Relaxed structures from a DFT study of AlEt3 adsorbed on bare Cu(111)

They can include metastable forms and reference structures, such as a clean host or a free molecule. Learned potentials proposed many of the starting structures, and made any amorphous part.

A slab (AlC6Cu64H15), relaxed in r2SCAN+rVV10 with the first 32 atoms held:
86
Lattice="10.07 0 0 -5.035 8.7209 0 0 0 27" pbc="T T F"
Cu 0 1.454 5
Cu 2.518 1.454 5
Cu 5.035 1.454 5
Cu 7.553 1.454 5
Cu -1.259 3.634 5
Cu 1.259 3.634 5
Cu 3.776 3.634 5
Cu 6.294 3.634 5
Cu -2.518 5.814 5
Cu 0 5.814 5
Cu 2.518 5.814 5
Cu 5.035 5.814 5
Cu -3.776 7.994 5
Cu -1.259 7.994 5
Cu 1.259 7.994 5
Cu 3.776 7.994 5
Cu 1.259 0.727 7.056
Cu 3.776 0.727 7.056
Cu 6.294 0.727 7.056
Cu 8.811 0.727 7.056
Cu 0 2.907 7.056
Cu 2.518 2.907 7.056
Cu 5.035 2.907 7.056
Cu 7.553 2.907 7.056
Cu -1.259 5.087 7.056
Cu 1.259 5.087 7.056
Cu 3.776 5.087 7.056
Cu 6.294 5.087 7.056
Cu -2.518 7.267 7.056
Cu 0 7.267 7.056
Cu 2.518 7.267 7.056
Cu 5.035 7.267 7.056
Cu 2.475 0.02 9.096
Cu 4.999 0.021 9.085
Cu 7.54 0.006 9.139
Cu 10.009 0.008 9.138
Cu 1.224 2.199 9.089
Cu 3.74 2.2 9.083
Cu 6.256 2.2 9.089
Cu 8.774 2.2 9.09
Cu -0.034 4.381 9.092
Cu 2.483 4.382 9.088
Cu 4.995 4.384 9.091
Cu 7.511 4.383 9.097
Cu -1.296 6.564 9.095
Cu 1.224 6.561 9.093
Cu 3.734 6.585 9.129
Cu 6.257 6.563 9.082
Cu -0.038 1.502 11.099
Cu 2.473 1.486 11.114
Cu 4.98 1.48 11.112
Cu 7.502 1.503 11.1
Cu -1.303 3.675 11.115
Cu 1.21 3.66 11.131
Cu 3.721 3.653 11.109
Cu 6.243 3.659 11.121
Cu -2.567 5.847 11.126
Cu -0.053 5.837 11.127
Cu 2.455 5.816 11.107
Cu 5 5.835 11.111
Cu -3.809 8.013 11.127
Cu -1.299 8.023 11.126
Cu 1.186 8.013 11.1
Cu 3.717 8.013 11.413
H 5.912 3.794 13.278
Al 5.158 7.155 13.309
H 2.226 7.868 13.329
H 7.64 1.557 13.369
C 3.255 8.203 13.518
H 1.586 0.604 13.645
H -1.703 7.45 13.611
H -0.777 1.391 13.944
C 8.301 0.937 13.992
H 3.916 5.012 14.093
C 5.959 4.328 14.243
C -3.597 8.38 14.183
H 6.981 4.706 14.335
C 4.907 5.433 14.302
H 3.485 7.553 14.389
C -2.244 7.751 14.519
H 7.936 1.031 15.02
H 5.813 3.565 15.015
H -2.355 6.85 15.128
H -1.59 8.438 15.065
H -4.11 8.665 15.117
H 4.851 5.806 15.339

A slab (AlC6Cu64H15), relaxed in r2SCAN+rVV10 with the first 32 atoms held:
86
Lattice="10.07 0 0 -5.035 8.7209 0 0 0 27" pbc="T T F"
Cu 0 1.454 5
Cu 2.518 1.454 5
Cu 5.035 1.454 5
Cu 7.553 1.454 5
Cu -1.259 3.634 5
Cu 1.259 3.634 5
Cu 3.776 3.634 5
Cu 6.294 3.634 5
Cu -2.518 5.814 5
Cu 0 5.814 5
Cu 2.518 5.814 5
Cu 5.035 5.814 5
Cu -3.776 7.994 5
Cu -1.259 7.994 5
Cu 1.259 7.994 5
Cu 3.776 7.994 5
Cu 1.259 0.727 7.056
Cu 3.776 0.727 7.056
Cu 6.294 0.727 7.056
Cu 8.811 0.727 7.056
Cu 0 2.907 7.056
Cu 2.518 2.907 7.056
Cu 5.035 2.907 7.056
Cu 7.553 2.907 7.056
Cu -1.259 5.087 7.056
Cu 1.259 5.087 7.056
Cu 3.776 5.087 7.056
Cu 6.294 5.087 7.056
Cu -2.518 7.267 7.056
Cu 0 7.267 7.056
Cu 2.518 7.267 7.056
Cu 5.035 7.267 7.056
Cu 2.495 0.013 9.12
Cu 4.977 0.034 9.148
Cu 7.515 0.019 9.084
Cu 10.03 0.025 9.09
Cu 1.224 2.201 9.085
Cu 3.757 2.192 9.125
Cu 6.246 2.193 9.111
Cu 8.773 2.199 9.088
Cu -0.036 4.386 9.09
Cu 2.476 4.379 9.085
Cu 4.999 4.379 9.09
Cu 7.52 4.377 9.078
Cu -1.295 6.578 9.118
Cu 1.222 6.561 9.08
Cu 3.736 6.564 9.095
Cu 6.258 6.563 9.09
Cu -0.046 1.486 11.12
Cu 2.45 1.499 11.108
Cu 7.529 1.474 11.11
Cu -1.304 3.657 11.114
Cu 1.207 3.662 11.124
Cu 3.715 3.685 11.1
Cu 6.257 3.681 11.095
Cu -2.578 5.819 11.093
Cu -0.035 5.827 11.119
Cu 2.468 5.836 11.117
Cu 4.981 5.843 11.122
Cu -3.848 8.018 11.098
Cu 1.224 8.005 11.101
Cu 3.73 8.018 11.128
Cu 5.004 1.489 11.269
Cu -1.319 8.008 11.271
H 5.282 2.715 12.938
H -2.569 7.769 13.034
Al 0.11 8.633 13.329
H 3.432 8.006 13.414
H -1.179 5.631 13.584
C 5.091 1.923 13.698
C -1.692 7.753 13.713
H 2.936 2.231 13.89
H 1.507 6.664 14.245
H 6.001 2 14.312
C -1.567 6.351 14.315
H 8.037 0.642 14.442
C 1.518 7.746 14.42
C 2.949 8.272 14.368
C 3.848 2.353 14.485
H -2.015 8.478 14.477
H -2.533 5.967 14.66
H 3.9 3.405 14.783
H -0.88 6.338 15.163
H 3.583 7.858 15.159
H 3.722 1.761 15.395
H 1.125 7.876 15.443

A slab (AlC6Cu64H15), relaxed in r2SCAN+rVV10 with the first 32 atoms held:
86
Lattice="10.07 0 0 -5.035 8.7209 0 0 0 27" pbc="T T F"
Cu 0 1.454 5
Cu 2.518 1.454 5
Cu 5.035 1.454 5
Cu 7.553 1.454 5
Cu -1.259 3.634 5
Cu 1.259 3.634 5
Cu 3.776 3.634 5
Cu 6.294 3.634 5
Cu -2.518 5.814 5
Cu 0 5.814 5
Cu 2.518 5.814 5
Cu 5.035 5.814 5
Cu -3.776 7.994 5
Cu -1.259 7.994 5
Cu 1.259 7.994 5
Cu 3.776 7.994 5
Cu 1.259 0.727 7.056
Cu 3.776 0.727 7.056
Cu 6.294 0.727 7.056
Cu 8.811 0.727 7.056
Cu 0 2.907 7.056
Cu 2.518 2.907 7.056
Cu 5.035 2.907 7.056
Cu 7.553 2.907 7.056
Cu -1.259 5.087 7.056
Cu 1.259 5.087 7.056
Cu 3.776 5.087 7.056
Cu 6.294 5.087 7.056
Cu -2.518 7.267 7.056
Cu 0 7.267 7.056
Cu 2.518 7.267 7.056
Cu 5.035 7.267 7.056
Cu 2.483 0.023 9.086
Cu 7.504 0.009 9.108
Cu 10.033 0.025 9.088
Cu 1.22 2.203 9.083
Cu 3.756 2.19 9.119
Cu 6.237 2.196 9.11
Cu 8.774 2.206 9.085
Cu -0.039 4.381 9.086
Cu 2.476 4.379 9.076
Cu 4.999 4.382 9.09
Cu 7.518 4.378 9.095
Cu -1.295 6.562 9.085
Cu 1.219 6.585 9.114
Cu 3.74 6.566 9.091
Cu 6.259 6.563 9.092
Cu 5.012 0.029 9.16
Cu -0.048 1.481 11.117
Cu 2.442 1.478 11.095
Cu 7.516 1.488 11.09
Cu -1.304 3.665 11.132
Cu 1.207 3.662 11.111
Cu 3.718 3.69 11.096
Cu 6.247 3.671 11.11
Cu -2.572 5.841 11.127
Cu -0.064 5.829 11.094
Cu 2.482 5.823 11.089
Cu 4.994 5.846 11.117
Cu -3.829 8.021 11.126
Cu -1.338 8.002 11.1
Cu 3.749 8.026 11.114
Cu 4.975 1.502 11.283
Cu 1.229 8.015 11.276
H 0.959 6.854 13.008
H 3.656 1.548 13.057
Al 6.414 0.913 13.327
H -1.294 3.361 13.339
H 4.727 3.839 13.582
H 3.503 7.212 13.596
C 4.543 1.666 13.709
C 1.355 7.624 13.705
H 7.338 3.905 14.192
C 4.517 3.063 14.328
C 8.198 3.235 14.27
C 2.667 7.104 14.299
H 8.701 1.145 14.423
H 4.333 0.902 14.477
C 7.803 1.772 14.461
H 0.558 7.633 14.466
H 2.608 6.042 14.56
H 3.541 3.294 14.767
H 5.269 3.169 15.113
H -1.23 3.608 15.075
H 2.942 7.655 15.2
H 7.403 1.636 15.48

A slab (AlC6Cu64H15), relaxed in r2SCAN+rVV10 with the first 32 atoms held:
86
Lattice="10.07 0 0 -5.035 8.7209 0 0 0 27" pbc="T T F"
Cu 0 1.454 5
Cu 2.518 1.454 5
Cu 5.035 1.454 5
Cu 7.553 1.454 5
Cu -1.259 3.634 5
Cu 1.259 3.634 5
Cu 3.776 3.634 5
Cu 6.294 3.634 5
Cu -2.518 5.814 5
Cu 0 5.814 5
Cu 2.518 5.814 5
Cu 5.035 5.814 5
Cu -3.776 7.994 5
Cu -1.259 7.994 5
Cu 1.259 7.994 5
Cu 3.776 7.994 5
Cu 1.259 0.727 7.056
Cu 3.776 0.727 7.056
Cu 6.294 0.727 7.056
Cu 8.811 0.727 7.056
Cu 0 2.907 7.056
Cu 2.518 2.907 7.056
Cu 5.035 2.907 7.056
Cu 7.553 2.907 7.056
Cu -1.259 5.087 7.056
Cu 1.259 5.087 7.056
Cu 3.776 5.087 7.056
Cu 6.294 5.087 7.056
Cu -2.518 7.267 7.056
Cu 0 7.267 7.056
Cu 2.518 7.267 7.056
Cu 5.035 7.267 7.056
Cu 2.481 0.021 9.092
Cu 4.995 0.03 9.106
Cu 7.513 0.022 9.09
Cu 10.033 0.021 9.089
Cu 1.222 2.203 9.092
Cu 3.742 2.202 9.108
Cu 6.255 2.207 9.109
Cu 8.774 2.204 9.091
Cu -0.039 4.383 9.088
Cu 2.489 4.378 9.105
Cu 4.995 4.378 9.111
Cu 7.506 4.378 9.109
Cu -1.295 6.562 9.087
Cu 1.22 6.562 9.089
Cu 3.737 6.562 9.091
Cu 6.257 6.561 9.092
Cu -0.045 1.477 11.118
Cu 2.458 1.476 11.11
Cu 7.513 1.476 11.11
Cu -1.297 3.661 11.116
Cu 1.2 3.661 11.11
Cu -0.05 5.843 11.12
Cu -2.564 5.853 11.11
Cu 2.464 5.852 11.116
Cu 4.984 5.856 11.109
Cu -3.832 8.021 11.121
Cu -1.315 8.014 11.116
Cu 1.214 8.016 11.111
Cu 3.729 8.029 11.118
Cu 4.995 1.481 11.172
Cu 3.719 3.654 11.178
Cu 6.238 3.671 11.182
H -1.63 3.019 13.306
H 3.131 5.849 13.303
H -1.652 8.59 13.314
Al 4.986 2.927 13.389
H 5.847 0.387 13.618
H 2.359 3.458 13.63
H 6.791 4.935 13.56
C 6.602 3.958 14.025
C 5.077 1.029 14.063
C 3.302 3.809 14.066
C 3.78 0.252 14.268
C 7.912 3.211 14.254
C 3.276 5.321 14.26
H 2.986 0.873 14.693
H 7.756 2.23 14.71
H 4.215 5.705 14.67
H -1.46 3.768 14.887
H 2.465 5.649 14.918
H -1.127 8.102 14.919
H 6.161 4.219 15.005
H 5.494 1.295 15.053
H 3.331 3.322 15.059

The free adsorbate (AlC6H15), relaxed in r2SCAN+rVV10:
22
AlC6H15
Al -0.44 -0.037 0.008
C 0.807 -2.794 -0.013
C -0.477 -1.989 0.223
H 0.655 -3.868 0.126
H 1.19 -2.654 -1.027
H 1.603 -2.489 0.667
H -0.852 -2.186 1.238
H -1.28 -2.368 -0.425
C -2.1 2.436 -0.119
C -2.16 0.903 -0.108
H -1.488 2.808 -0.944
H -3.088 2.894 -0.218
H -1.656 2.827 0.8
H -2.807 0.558 0.71
H -2.672 0.546 -1.013
C 2.559 0.376 0.128
C 1.198 1.042 -0.105
H 2.622 -0.073 1.122
H 2.743 -0.425 -0.589
H 3.388 1.084 0.043
H 1.187 1.525 -1.093
H 1.07 1.885 0.589

A slab (AlC6Cu64H15), relaxed in rev-vdW-DF2 with the first 32 atoms held:
86
Lattice="10.204 0 0 -5.102 8.8369 0 0 0 27.3591" pbc="T T F"
Cu 0 1.473 5.066
Cu 2.551 1.473 5.066
Cu 5.102 1.473 5.066
Cu 7.653 1.473 5.066
Cu -1.276 3.682 5.066
Cu 1.276 3.682 5.066
Cu 3.826 3.682 5.066
Cu 6.378 3.682 5.066
Cu -2.551 5.891 5.066
Cu 0 5.891 5.066
Cu 2.551 5.891 5.066
Cu 5.102 5.891 5.066
Cu -3.826 8.1 5.066
Cu -1.276 8.1 5.066
Cu 1.276 8.1 5.066
Cu 3.826 8.1 5.066
Cu 1.276 0.737 7.15
Cu 3.826 0.737 7.15
Cu 6.378 0.737 7.15
Cu 8.928 0.737 7.15
Cu 0 2.946 7.15
Cu 2.551 2.946 7.15
Cu 5.102 2.946 7.15
Cu 7.653 2.946 7.15
Cu -1.276 5.155 7.15
Cu 1.276 5.155 7.15
Cu 3.826 5.155 7.15
Cu 6.378 5.155 7.15
Cu -2.551 7.364 7.15
Cu 0 7.364 7.15
Cu 2.552 7.364 7.15
Cu 5.102 7.364 7.15
Cu 2.51 0.018 9.213
Cu 5.068 0.021 9.203
Cu 1.244 2.226 9.207
Cu 3.792 2.227 9.203
Cu 6.341 2.227 9.204
Cu 8.895 2.227 9.208
Cu -0.032 4.438 9.211
Cu 2.519 4.438 9.207
Cu 5.064 4.443 9.21
Cu 7.615 4.439 9.212
Cu -1.31 6.65 9.213
Cu 1.244 6.646 9.21
Cu 6.342 6.648 9.201
Cu 7.646 0.003 9.258
Cu 10.144 0.005 9.258
Cu 3.788 6.672 9.252
Cu -0.033 1.517 11.247
Cu 7.607 1.52 11.24
Cu 1.208 8.117 11.243
Cu 2.511 1.501 11.263
Cu 5.053 1.497 11.263
Cu -1.315 3.719 11.264
Cu 1.232 3.705 11.28
Cu 3.778 3.699 11.258
Cu 6.333 3.703 11.261
Cu -2.595 5.921 11.271
Cu -0.049 5.912 11.276
Cu 2.493 5.892 11.252
Cu 5.072 5.912 11.265
Cu -3.857 8.114 11.273
Cu -1.314 8.127 11.271
Cu 3.778 8.119 11.59
H 6.259 4.009 13.496
Al 5.239 7.254 13.503
H 2.284 7.964 13.491
H 7.79 1.546 13.566
C 3.315 8.293 13.72
H -1.736 7.637 13.787
H 1.54 0.607 13.899
H 4.009 5.022 14.09
C 8.42 0.908 14.213
H -0.78 1.358 14.217
C 4.948 5.491 14.438
C -3.664 8.476 14.421
C 6.065 4.448 14.497
H 3.524 7.621 14.588
C -2.277 7.894 14.717
H 7.023 4.872 14.835
H 8.009 0.989 15.235
H 5.817 3.603 15.162
H -2.336 6.97 15.313
H -1.638 8.602 15.271
H -4.176 8.713 15.376
H 4.735 5.84 15.471

A slab (AlC6Cu64H15), relaxed in vdW-DF2 with the first 32 atoms held:
86
Lattice="10.6168 0 0 -5.3084 9.1944 0 0 0 28.4661" pbc="T T F"
Cu 0 1.533 5.271
Cu 2.655 1.533 5.271
Cu 5.308 1.533 5.271
Cu 7.963 1.533 5.271
Cu -1.327 3.831 5.271
Cu 1.327 3.831 5.271
Cu 3.981 3.831 5.271
Cu 6.636 3.831 5.271
Cu -2.655 6.13 5.271
Cu 0 6.13 5.271
Cu 2.655 6.13 5.271
Cu 5.308 6.13 5.271
Cu -3.981 8.428 5.271
Cu -1.327 8.428 5.271
Cu 1.327 8.428 5.271
Cu 3.981 8.428 5.271
Cu 1.327 0.766 7.439
Cu 3.981 0.766 7.439
Cu 6.636 0.766 7.439
Cu 9.289 0.766 7.439
Cu 0 3.065 7.439
Cu 2.655 3.065 7.439
Cu 5.308 3.065 7.439
Cu 7.963 3.065 7.439
Cu -1.327 5.363 7.439
Cu 1.327 5.363 7.439
Cu 3.981 5.363 7.439
Cu 6.636 5.363 7.439
Cu -2.655 7.662 7.439
Cu 0 7.662 7.439
Cu 2.655 7.662 7.439
Cu 5.308 7.662 7.439
Cu 2.629 0.013 9.59
Cu 5.282 0.013 9.584
Cu 7.938 0.013 9.585
Cu 10.594 0.015 9.587
Cu 1.304 2.312 9.588
Cu 3.955 2.312 9.59
Cu 6.61 2.311 9.586
Cu 9.267 2.312 9.587
Cu -0.023 4.611 9.588
Cu 2.629 4.61 9.588
Cu 5.283 4.609 9.585
Cu 7.94 4.611 9.588
Cu -1.352 6.909 9.59
Cu 1.303 6.908 9.588
Cu 3.956 6.909 9.584
Cu 6.612 6.91 9.588
Cu -0.023 1.546 11.744
Cu 2.628 1.545 11.748
Cu 5.281 1.541 11.736
Cu 7.939 1.546 11.733
Cu -1.349 3.842 11.74
Cu 1.302 3.844 11.744
Cu 3.955 3.844 11.743
Cu 6.612 3.844 11.734
Cu -2.679 6.139 11.741
Cu -0.023 6.142 11.742
Cu 2.63 6.144 11.741
Cu 5.278 6.141 11.738
Cu -4.008 8.442 11.745
Cu -1.354 8.442 11.745
Cu 1.297 8.443 11.733
Cu 3.958 8.443 11.731
H 6.632 3.467 14.491
H -2.724 5.959 14.471
H 3.44 8.85 14.522
H 4.063 3.654 14.588
H 2.319 6.528 14.569
H -4.364 7.927 14.705
Al 4.707 5.997 15.344
H 5.898 2.141 15.39
C 6.046 3.228 15.387
C 4.704 4.002 15.414
C -2.877 6.498 15.414
C 2.929 6.899 15.408
C 2.929 8.45 15.406
H 1.917 8.87 15.407
C 6.334 7.146 15.477
H -2.074 7.24 15.491
H 6.672 3.476 16.248
H -2.731 5.772 16.218
H 4.143 3.724 16.32
H 2.403 6.535 16.304
H 3.451 8.851 16.28
H -4.384 7.699 16.425
